Relaxed structures from a DFT study of the reaction O-Hf(MeCp)2(OMe)* → O-HfH(MeCp)2* + H2C=O (β-hydride elimination; following O-H* + Hf(MeCp)2Me(OMe) → O-Hf(MeCp)2(OMe)* + CH4; the grafted Hf is bonded to one O of the surface) on α-cristobalite SiO2(101) with 4.9 single silanols per nm²

They can include metastable forms and reference structures, such as a clean host or a free molecule. Learned potentials proposed many of the starting structures, and made any amorphous part.

A slab (C13H32HfO65Si32), relaxed in r2SCAN+rVV10 with the first 40 atoms held:
143
Lattice="12.8567 0 0 -2.0524 12.6918 0 0 0 25" pbc="T T F"
H 7.08 2.814 6
H 3.353 5.987 6
H -0.375 9.16 6
H 8.755 12.333 6
H 1.73 0.184 6.474
H 10.859 3.357 6.474
H 7.132 6.53 6.474
H 3.405 9.703 6.474
O 5.86 1.102 7.332
O 2.133 4.275 7.332
O 11.262 7.448 7.332
O 7.535 10.621 7.332
Si 6.589 2.542 7.355
Si 2.862 5.715 7.355
Si -0.866 8.888 7.355
Si 8.264 12.061 7.355
Si 2.254 0.295 7.843
O 9.267 0.518 7.774
Si 11.383 3.467 7.843
O 5.539 3.691 7.774
Si 7.656 6.64 7.843
O 1.812 6.864 7.774
Si 3.929 9.813 7.843
O 10.941 10.037 7.774
O 0 2.816 7.898
O 9.129 5.989 7.898
O 5.402 9.162 7.898
O 1.675 12.335 7.898
Si 5.232 0.017 8.345
O 2.383 1.84 8.29
Si 1.505 3.19 8.345
O 11.512 5.013 8.29
Si 10.634 6.363 8.345
O 7.785 8.186 8.29
Si 6.907 9.536 8.345
O 4.058 11.358 8.29
O 7.806 2.577 8.414
O 4.078 5.75 8.414
O 0.351 8.923 8.414
O 9.481 12.096 8.414
Si 9.109 1.722 8.845
Si 5.378 4.89 8.848
Si 10.775 11.236 8.849
O 10.408 2.68 8.862
O 6.678 5.849 8.864
Si 1.652 8.066 8.858
O 2.953 9.021 8.863
O -0.774 12.187 8.867
O 5.256 0.642 9.828
O 1.542 3.828 9.826
O 10.675 7.011 9.82
O 6.873 10.183 9.831
O 8.951 1.145 10.343
O 5.201 4.27 10.329
O 10.522 10.655 10.333
O 1.48 7.502 10.365
O 0.131 2.136 11.244
O 9.201 5.351 11.209
Si 4.617 0.416 11.288
Si 0.892 3.565 11.274
Si 10.001 6.758 11.256
O 5.468 8.551 11.312
Si 6.255 9.967 11.309
O 1.808 11.68 11.326
O 3.588 1.624 11.595
O -0.139 4.759 11.616
O 8.985 7.96 11.597
O 5.261 11.166 11.735
Si 11.074 10.826 11.844
Si 9.451 1.38 11.862
Si 5.696 4.504 11.851
Si 1.948 7.7 11.907
O -0.314 10.177 11.944
O 10.911 0.751 12.132
O 7.168 3.894 12.117
O 9.582 2.95 12.225
O 5.81 6.078 12.163
O 3.418 7.082 12.163
O -1.636 12.385 12.239
Si 8.711 4.302 12.347
O 2.05 9.256 12.32
O 5.787 0.497 12.397
Si 12.469 1.084 12.369
O 2.048 3.587 12.408
O 11.156 6.75 12.389
Si 4.973 7.442 12.388
O 7.47 9.974 12.38
Si 1.178 10.619 12.384
Si -0.374 5.895 12.748
Si 8.763 9.085 12.742
O 8.393 0.647 12.823
Si 3.382 2.737 12.753
O 4.659 3.735 12.829
O 0.893 6.893 12.838
O 10.058 10.05 12.841
Si 5.057 12.346 12.837
O -0.144 1.74 13.844
O 8.921 4.987 13.814
O 5.234 7.975 13.9
O 1.084 11.244 13.864
H 6.167 8.055 14.144
H 0.77 1.696 14.159
O 3.074 2.044 14.186
H 9.821 4.936 14.165
O -0.724 5.181 14.173
O 8.397 8.355 14.156
H -0.335 4.315 14.332
H 8.755 7.471 14.294
H 1.795 11.708 14.339
O 4.818 11.818 14.324
H 6.891 2.352 14.389
H 3.716 1.437 14.601
H 3.034 9.249 14.827
H 9.09 1.034 15.213
C 7.109 2.046 15.403
H 4.702 3.351 15.545
H 5.624 9.581 15.71
O 4.456 0.091 15.771
C 8.278 1.364 15.843
C 2.731 9.249 15.873
H 1.721 9.651 15.94
H 2.458 0.512 16.066
H 2.698 8.204 16.196
Hf 4.366 12.419 16.165
C 6.29 2.299 16.525
C 5.045 3.116 16.55
C 5.102 10.039 16.533
C 1.228 12.68 16.558
C 3.701 10.014 16.711
H 0.931 11.635 16.683
H 4.231 2.621 17.082
H 5.242 4.062 17.062
C 8.166 1.171 17.231
H 3.427 0.432 17.548
C 6.919 1.71 17.649
C 5.681 10.829 17.551
H 6.735 11.02 17.676
H 8.893 0.692 17.867
C 3.419 10.795 17.865
H 2.439 10.965 18.283
C 4.633 11.292 18.387
H 6.547 1.741 18.662
H 4.744 11.911 19.263

A slab (C12H30HfO64Si32), relaxed in r2SCAN+rVV10 with the first 40 atoms held:
139
Lattice="12.8567 0 0 -2.0524 12.6918 0 0 0 25" pbc="T T F"
H 7.08 2.814 6
H 3.353 5.987 6
H -0.375 9.16 6
H 8.755 12.333 6
H 1.73 0.184 6.474
H 10.859 3.357 6.474
H 7.132 6.53 6.474
H 3.405 9.703 6.474
O 5.86 1.102 7.332
O 2.133 4.275 7.332
O 11.262 7.448 7.332
O 7.535 10.621 7.332
Si 6.589 2.542 7.355
Si 2.862 5.715 7.355
Si -0.866 8.888 7.355
Si 8.264 12.061 7.355
Si 2.254 0.295 7.843
O 9.267 0.518 7.774
Si 11.383 3.467 7.843
O 5.539 3.691 7.774
Si 7.656 6.64 7.843
O 1.812 6.864 7.774
Si 3.929 9.813 7.843
O 10.941 10.037 7.774
O 0 2.816 7.898
O 9.129 5.989 7.898
O 5.402 9.162 7.898
O 1.675 12.335 7.898
Si 5.232 0.017 8.345
O 2.383 1.84 8.29
Si 1.505 3.19 8.345
O 11.512 5.013 8.29
Si 10.634 6.363 8.345
O 7.785 8.186 8.29
Si 6.907 9.536 8.345
O 4.058 11.358 8.29
O 7.806 2.577 8.414
O 4.078 5.75 8.414
O 0.351 8.923 8.414
O 9.481 12.096 8.414
Si 9.109 1.722 8.846
Si 5.378 4.889 8.848
Si 10.775 11.237 8.848
O 10.408 2.68 8.863
O 6.678 5.847 8.864
Si 1.653 8.065 8.858
O 2.952 9.024 8.862
O -0.774 12.187 8.866
O 5.251 0.656 9.825
O 1.536 3.832 9.823
O 10.676 7.007 9.821
O 6.877 10.187 9.829
O 8.945 1.144 10.343
O 5.197 4.264 10.328
O 10.522 10.655 10.332
O 1.499 7.493 10.365
O 9.216 5.337 11.214
Si 4.615 0.419 11.285
O 0.126 2.146 11.251
Si 0.887 3.575 11.272
Si 10.005 6.751 11.258
O 5.487 8.528 11.292
Si 6.26 9.95 11.305
O 1.793 11.688 11.292
O 3.59 1.62 11.629
O -0.142 4.772 11.614
O 8.984 7.95 11.596
O 5.249 11.129 11.743
Si 11.067 10.831 11.845
Si 9.444 1.363 11.865
Si 5.695 4.497 11.85
Si 1.96 7.707 11.908
O -0.322 10.182 11.954
O 10.91 0.745 12.127
O 7.168 3.887 12.111
O 9.567 2.93 12.244
O 5.812 6.068 12.16
O 3.431 7.104 12.194
O -1.639 12.39 12.236
Si 8.71 4.292 12.35
O 2.046 9.271 12.293
O 5.788 0.463 12.393
Si 12.464 1.088 12.372
O 2.052 3.61 12.394
O 11.16 6.757 12.392
Si 4.996 7.442 12.394
O 7.472 9.964 12.377
Si 1.175 10.631 12.357
Si -0.368 5.906 12.75
Si 8.767 9.077 12.74
O 8.391 0.605 12.817
Si 3.371 2.752 12.769
O 4.662 3.733 12.837
O 0.9 6.904 12.837
O 10.055 10.049 12.84
Si 5.052 12.309 12.843
O -0.155 1.74 13.849
O 8.915 4.984 13.815
O 1.108 11.283 13.837
O 5.294 7.984 13.891
H 6.222 8.135 14.119
H 0.751 1.681 14.184
O 3.023 2.1 14.211
H 9.813 4.933 14.17
O -0.715 5.194 14.175
O 8.408 8.346 14.155
H 1.842 11.78 14.221
H -0.307 4.339 14.349
H 8.742 7.45 14.278
O 4.803 11.78 14.338
H 6.883 2.476 14.36
H 3.419 9.479 14.526
H 3.673 1.514 14.65
H 9.024 1.029 15.101
H 1.839 9.267 15.292
H 4.683 0.473 15.394
C 7.114 2.137 15.36
C 2.914 9.257 15.464
H 4.685 3.44 15.597
H 3.218 8.249 15.748
C 8.245 1.391 15.753
Hf 4.255 12.562 16.082
C 6.314 2.387 16.512
C 3.284 10.229 16.532
C 5.115 3.273 16.582
H 5.422 9.758 16.919
H 1.394 11.338 16.875
H 5.403 4.247 16.987
C 8.135 1.127 17.137
C 2.427 11.177 17.141
H 4.338 2.863 17.229
C 4.545 10.339 17.168
C 6.949 1.756 17.604
H 8.851 0.586 17.737
C 4.452 11.312 18.196
C 3.14 11.838 18.174
H 6.594 1.76 18.623
H 2.747 12.602 18.827
H 5.24 11.594 18.876

A slab (C12H30HfO64Si32), relaxed in r2SCAN+rVV10 with the first 40 atoms held:
139
Lattice="12.8567 0 0 -2.0524 12.6918 0 0 0 25" pbc="T T F"
H 7.08 2.814 6
H 3.353 5.987 6
H -0.375 9.16 6
H 8.755 12.333 6
H 1.73 0.184 6.474
H 10.859 3.357 6.474
H 7.132 6.53 6.474
H 3.405 9.703 6.474
O 5.86 1.102 7.332
O 2.133 4.275 7.332
O 11.262 7.448 7.332
O 7.535 10.621 7.332
Si 6.589 2.542 7.355
Si 2.862 5.715 7.355
Si -0.866 8.888 7.355
Si 8.264 12.061 7.355
Si 2.254 0.295 7.843
O 9.267 0.518 7.774
Si 11.383 3.467 7.843
O 5.539 3.691 7.774
Si 7.656 6.64 7.843
O 1.812 6.864 7.774
Si 3.929 9.813 7.843
O 10.941 10.037 7.774
O 0 2.816 7.898
O 9.129 5.989 7.898
O 5.402 9.162 7.898
O 1.675 12.335 7.898
Si 5.232 0.017 8.345
O 2.383 1.84 8.29
Si 1.505 3.19 8.345
O 11.512 5.013 8.29
Si 10.634 6.363 8.345
O 7.785 8.186 8.29
Si 6.907 9.536 8.345
O 4.058 11.358 8.29
O 7.806 2.577 8.414
O 4.078 5.75 8.414
O 0.351 8.923 8.414
O 9.481 12.096 8.414
Si 9.109 1.722 8.846
Si 5.378 4.889 8.848
Si 10.775 11.237 8.848
O 10.408 2.679 8.863
O 6.678 5.847 8.864
Si 1.653 8.065 8.858
O 2.952 9.024 8.862
O -0.774 12.187 8.867
O 5.251 0.655 9.825
O 1.537 3.832 9.823
O 10.675 7.007 9.821
O 6.877 10.187 9.829
O 8.944 1.144 10.343
O 5.196 4.265 10.329
O 10.522 10.655 10.332
O 1.499 7.493 10.365
O 9.217 5.336 11.215
Si 4.617 0.419 11.286
O 0.128 2.145 11.25
Si 0.888 3.575 11.271
Si 10.006 6.75 11.259
O 5.489 8.527 11.291
Si 6.261 9.949 11.304
O 1.795 11.688 11.296
O 3.591 1.62 11.629
O -0.142 4.771 11.614
O 8.984 7.949 11.599
O 5.249 11.127 11.742
Si 11.068 10.831 11.845
Si 9.444 1.362 11.865
Si 5.694 4.496 11.85
Si 1.961 7.706 11.908
O -0.321 10.181 11.953
O 10.91 0.745 12.125
O 7.168 3.885 12.109
O 9.567 2.929 12.246
O 5.812 6.067 12.162
O 3.432 7.104 12.194
O -1.638 12.39 12.236
Si 8.71 4.291 12.35
O 2.046 9.271 12.293
O 5.791 0.464 12.392
Si 12.465 1.088 12.371
O 2.052 3.61 12.394
O 11.161 6.757 12.393
Si 4.997 7.441 12.394
O 7.473 9.964 12.377
Si 1.174 10.631 12.36
Si -0.367 5.905 12.75
Si 8.767 9.077 12.741
O 8.394 0.602 12.818
Si 3.372 2.752 12.769
O 4.662 3.732 12.837
O 0.901 6.903 12.837
O 10.056 10.05 12.84
Si 5.053 12.308 12.842
O -0.157 1.74 13.847
O 8.911 4.982 13.816
O 1.105 11.279 13.84
O 5.295 7.986 13.89
H 6.223 8.136 14.119
H 0.749 1.684 14.182
O 3.022 2.099 14.211
H 9.808 4.93 14.173
O -0.713 5.193 14.176
O 8.407 8.35 14.158
H 1.834 11.784 14.225
H -0.306 4.338 14.349
H 8.74 7.454 14.282
O 4.804 11.778 14.337
H 6.896 2.471 14.355
H 3.421 9.484 14.522
H 3.672 1.514 14.65
H 9.029 1.021 15.112
H 1.845 9.261 15.293
H 4.682 0.468 15.393
C 7.12 2.134 15.357
C 2.92 9.255 15.462
H 4.711 3.467 15.572
H 3.231 8.247 15.74
C 8.247 1.387 15.759
Hf 4.256 12.559 16.08
C 6.314 2.388 16.503
C 3.291 10.224 16.53
C 5.114 3.275 16.564
H 5.43 9.756 16.913
H 1.399 11.328 16.882
H 5.393 4.238 17
C 8.128 1.127 17.144
C 2.434 11.17 17.144
H 4.319 2.852 17.18
C 4.553 10.336 17.165
C 6.94 1.758 17.6
H 8.84 0.588 17.75
C 4.46 11.308 18.194
C 3.147 11.831 18.176
H 6.578 1.767 18.618
H 2.754 12.594 18.83
H 5.248 11.591 18.874

A slab (C12H30HfO64Si32), relaxed in r2SCAN+rVV10 with the first 40 atoms held:
139
Lattice="12.8567 0 0 -2.0524 12.6918 0 0 0 25" pbc="T T F"
H 7.08 2.814 6
H 3.353 5.987 6
H -0.375 9.16 6
H 8.755 12.333 6
H 1.73 0.184 6.474
H 10.859 3.357 6.474
H 7.132 6.53 6.474
H 3.405 9.703 6.474
O 5.86 1.102 7.332
O 2.133 4.275 7.332
O 11.262 7.448 7.332
O 7.535 10.621 7.332
Si 6.589 2.542 7.355
Si 2.862 5.715 7.355
Si -0.866 8.888 7.355
Si 8.264 12.061 7.355
Si 2.254 0.294 7.843
O 9.266 0.518 7.774
Si 11.383 3.467 7.843
O 5.539 3.691 7.774
Si 7.656 6.64 7.843
O 1.812 6.864 7.774
Si 3.929 9.813 7.843
O 10.942 10.037 7.774
O 0 2.816 7.898
O 9.129 5.989 7.898
O 5.402 9.162 7.898
O 1.675 12.335 7.898
Si 5.232 0.017 8.345
O 2.383 1.84 8.29
Si 1.505 3.19 8.345
O 11.512 5.013 8.29
Si 10.634 6.363 8.345
O 7.785 8.186 8.29
Si 6.907 9.536 8.345
O 4.058 11.358 8.29
O 7.806 2.577 8.414
O 4.078 5.75 8.414
O 0.351 8.923 8.414
O 9.48 12.096 8.414
Si 9.109 1.721 8.846
Si 10.775 11.237 8.849
O 10.408 2.679 8.863
Si 5.378 4.89 8.851
O 6.679 5.848 8.864
Si 1.651 8.065 8.858
O 2.953 9.021 8.863
O -0.774 12.187 8.867
O 5.248 0.648 9.828
O 1.543 3.833 9.823
O 10.672 7.01 9.82
O 6.891 10.175 9.831
O 8.946 1.145 10.344
O 5.203 4.287 10.342
O 10.523 10.659 10.335
O 1.471 7.501 10.363
O 0.148 2.13 11.241
O 9.205 5.346 11.213
Si 4.628 0.413 11.294
Si 0.896 3.566 11.271
Si 10.002 6.755 11.258
O 5.484 8.54 11.316
Si 6.27 9.956 11.305
O 1.822 11.674 11.329
O 3.595 1.611 11.633
O -0.146 4.752 11.614
O 8.986 7.957 11.603
O 5.276 11.164 11.7
Si 11.077 10.826 11.845
Si 9.456 1.375 11.861
Si 5.696 4.513 11.868
Si 1.947 7.689 11.903
O -0.31 10.175 11.937
O 10.921 0.751 12.116
O 7.169 3.899 12.127
O 3.418 7.072 12.14
O 9.579 2.944 12.228
O 5.808 6.082 12.206
O -1.629 12.384 12.247
O 2.05 9.244 12.326
O 5.81 0.485 12.389
Si 12.476 1.084 12.367
O 2.056 3.602 12.398
Si 8.713 4.299 12.353
O 11.16 6.749 12.388
Si 4.964 7.448 12.4
O 7.476 9.972 12.385
Si 1.183 10.609 12.374
Si -0.375 5.887 12.747
Si 8.77 9.082 12.749
O 8.409 0.63 12.829
Si 3.379 2.747 12.769
O 4.663 3.733 12.843
O 0.896 6.879 12.837
O 10.066 10.047 12.843
Si 5.076 12.325 12.817
O -0.151 1.748 13.841
O 8.932 4.98 13.82
O 5.172 8.014 13.907
O 1.095 11.228 13.862
H 0.754 1.696 14.178
O 3.034 2.082 14.211
H 9.839 4.946 14.156
O -0.731 5.172 14.17
H 6.09 8.171 14.164
O 8.412 8.358 14.166
H -0.34 4.307 14.334
H 8.734 7.459 14.29
O 4.839 11.749 14.29
H 1.797 11.756 14.278
H 3.647 1.438 14.61
H 6.602 2.469 14.643
H 8.842 1.093 15.169
H 2.708 9.624 15.319
H 4.585 0.214 15.391
C 6.874 2.029 15.594
C 8.061 1.322 15.876
H 4.346 3.099 16.032
H 5.233 9.411 16.129
Hf 4.185 12.33 16.06
C 3.118 10.06 16.219
H 0.506 11.079 16.174
C 4.453 9.939 16.654
C 6.087 2.085 16.781
C 4.826 2.861 16.979
C 8.002 0.887 17.221
C 2.405 10.862 17.153
C 0.936 11.131 17.172
H 5.05 3.805 17.484
H 4.109 2.32 17.599
H 0.715 12.111 17.596
H 8.769 0.336 17.743
C 6.789 1.375 17.778
H 0.435 10.382 17.792
C 4.597 10.692 17.844
C 3.329 11.255 18.15
H 5.497 10.789 18.432
H 6.462 1.244 18.798
H 3.093 11.862 19.011

A slab (C12H30HfO64Si32), relaxed in r2SCAN+rVV10 with the first 40 atoms held:
139
Lattice="12.8567 0 0 -2.0524 12.6918 0 0 0 25" pbc="T T F"
H 7.08 2.814 6
H 3.353 5.987 6
H -0.375 9.16 6
H 8.755 12.333 6
H 1.73 0.184 6.474
H 10.859 3.357 6.474
H 7.132 6.53 6.474
H 3.405 9.703 6.474
O 5.86 1.102 7.332
O 2.133 4.275 7.332
O 11.262 7.448 7.332
O 7.535 10.621 7.332
Si 6.589 2.542 7.355
Si 2.862 5.715 7.355
Si -0.866 8.888 7.355
Si 8.264 12.061 7.355
Si 2.254 0.295 7.843
O 9.267 0.518 7.774
Si 11.383 3.467 7.843
O 5.539 3.691 7.774
Si 7.656 6.64 7.843
O 1.812 6.864 7.774
Si 3.929 9.813 7.843
O 10.941 10.037 7.774
O 0 2.816 7.898
O 9.129 5.989 7.898
O 5.402 9.162 7.898
O 1.675 12.335 7.898
Si 5.232 0.017 8.345
O 2.383 1.84 8.29
Si 1.505 3.19 8.345
O 11.512 5.013 8.29
Si 10.634 6.363 8.345
O 7.785 8.186 8.29
Si 6.907 9.536 8.345
O 4.058 11.358 8.29
O 7.806 2.577 8.414
O 4.078 5.75 8.414
O 0.351 8.923 8.414
O 9.481 12.096 8.414
Si 9.109 1.722 8.846
Si 10.775 11.236 8.849
O 10.408 2.68 8.863
Si 5.378 4.89 8.851
O 6.679 5.848 8.864
Si 1.651 8.065 8.857
O 2.953 9.021 8.863
O -0.774 12.187 8.867
O 5.246 0.647 9.828
O 1.544 3.832 9.823
O 10.672 7.01 9.82
O 6.89 10.175 9.831
O 8.947 1.146 10.344
O 5.203 4.288 10.342
O 10.524 10.657 10.333
O 1.47 7.501 10.362
O 0.149 2.128 11.239
O 9.206 5.344 11.211
Si 4.628 0.411 11.295
Si 0.897 3.564 11.271
Si 10.002 6.753 11.258
O 5.485 8.537 11.315
Si 6.269 9.954 11.306
O 1.824 11.671 11.33
O 3.593 1.607 11.635
O -0.145 4.748 11.614
O 8.985 7.954 11.604
O 5.275 11.16 11.701
Si 11.078 10.824 11.844
Si 9.457 1.375 11.861
Si 5.696 4.511 11.868
Si 1.946 7.686 11.902
O -0.31 10.174 11.94
O 10.922 0.751 12.116
O 7.169 3.898 12.125
O 3.418 7.068 12.136
O 9.579 2.943 12.232
O 5.808 6.08 12.209
O -1.629 12.382 12.245
O 2.05 9.24 12.327
O 5.811 0.484 12.389
Si 12.477 1.083 12.366
O 2.057 3.598 12.399
Si 8.713 4.299 12.352
O 11.16 6.746 12.387
Si 4.963 7.446 12.399
O 7.476 9.969 12.385
Si 1.184 10.606 12.375
Si -0.376 5.884 12.747
Si 8.77 9.08 12.749
O 8.41 0.627 12.827
Si 3.379 2.743 12.771
O 4.664 3.729 12.842
O 0.897 6.876 12.836
O 10.065 10.046 12.841
Si 5.077 12.324 12.817
O -0.147 1.747 13.839
O 8.929 4.983 13.819
O 5.165 8.014 13.907
O 1.099 11.227 13.864
H 0.759 1.692 14.175
O 3.035 2.08 14.213
H 9.835 4.947 14.158
O -0.732 5.17 14.17
H 6.082 8.175 14.166
O 8.414 8.357 14.167
H -0.344 4.302 14.331
H 8.73 7.454 14.288
H 1.81 11.744 14.275
O 4.84 11.75 14.291
H 3.652 1.442 14.618
H 6.646 2.467 14.623
H 8.875 1.079 15.168
H 2.742 9.618 15.337
H 4.603 0.229 15.415
C 6.912 2.033 15.578
C 8.093 1.32 15.87
H 4.401 3.138 15.995
H 5.27 9.423 16.149
Hf 4.206 12.339 16.065
C 3.149 10.062 16.234
H 0.532 11.062 16.183
C 4.486 9.951 16.67
C 6.121 2.103 16.761
C 4.863 2.887 16.948
C 8.026 0.897 17.219
C 2.433 10.866 17.163
C 0.963 11.128 17.18
H 4.131 2.346 17.55
H 5.087 3.824 17.465
H 0.737 12.113 17.593
H 8.786 0.341 17.747
C 6.814 1.397 17.767
H 0.467 10.384 17.811
C 4.626 10.711 17.855
C 3.356 11.271 18.158
H 5.526 10.819 18.441
H 6.481 1.273 18.787
H 3.117 11.884 19.014
